Relaxed structures: Fm-3m VN(100) on R32 Ni3S2(10-11)

2 cells of VN(100) on 1 of Ni3S2(10-11), with [010] along [1-10-1]; the film is strained by −1.4% and −2.4% in the plane and +1.3% along its normal. The learned potential PET-MAD placed the film on the substrate, for up to three pairs of terminations. DFT then relaxed up to 6 Å on each side of the interface, with the rest of the substrate held and the rest of the film rigid, and the same atoms of each slab alone.

The interface (12 N, 9 Ni, 6 S and 12 V atoms), relaxed in r2SCAN+rVV10:
39
Lattice="4.0214 0 0 0.039 4.0212 0 0 0 35.84" pbc="T T F"
S 1.015 1.051 6.527
Ni 3.016 0.219 6.66
Ni 1.098 3.072 7.519
Ni 0.121 1.109 8.617
S 3.122 3.098 8.55
Ni 3.055 0.044 10.549
S 1.067 1.042 10.594
Ni 1.094 3.034 11.573
S 3.096 3.048 12.549
Ni 0.049 1.05 12.599
Ni 3.008 0.002 14.544
S 1.001 0.975 14.626
Ni 1.07 2.973 15.608
S 3.09 2.986 16.487
Ni 3.959 0.981 16.707
N 3.496 1.119 18.698
N 1.458 3.121 18.887
V 3.456 3.169 19.005
V 1.515 1.106 19.077
V 3.362 1.033 20.859
V 1.538 3.159 20.896
N 1.373 1.13 21.019
N 3.521 3.06 21.02
N 3.414 1.055 23.008
N 1.507 3.144 23.036
V 1.389 1.154 23.132
V 3.547 3.042 23.126
N 1.428 1.098 25.104
V 3.439 1.098 25.104
V 1.448 3.109 25.104
N 3.458 3.109 25.104
N 3.443 1.094 27.149
N 1.452 3.104 27.149
V 1.431 1.093 27.29
V 3.462 3.103 27.29
V 3.436 1.099 29.094
V 1.445 3.109 29.094
N 1.429 1.1 29.363
N 3.459 3.111 29.363

The strained slab of Fm-3m VN(100) alone (12 N and 12 V atoms), relaxed in r2SCAN+rVV10:
24
Lattice="4.0214 0 0 0.039 4.0212 0 0 0 24" pbc="T T F"
N 3.415 0.923 6.708
N 1.435 2.922 6.709
V 1.393 0.905 7.013
V 3.458 2.94 7.013
V 3.497 0.837 8.845
V 1.347 3.004 8.845
N 1.466 0.972 8.931
N 3.378 2.867 8.931
N 3.446 0.891 10.947
N 1.399 2.942 10.947
V 1.45 0.938 11.055
V 3.395 2.891 11.054
N 1.404 0.91 13.028
V 3.414 0.91 13.028
V 1.423 2.921 13.028
N 3.434 2.921 13.028
N 3.419 0.906 15.073
N 1.427 2.916 15.073
V 1.407 0.905 15.214
V 3.437 2.915 15.214
V 3.411 0.911 17.017
V 1.42 2.921 17.017
N 1.405 0.912 17.287
N 3.435 2.923 17.287
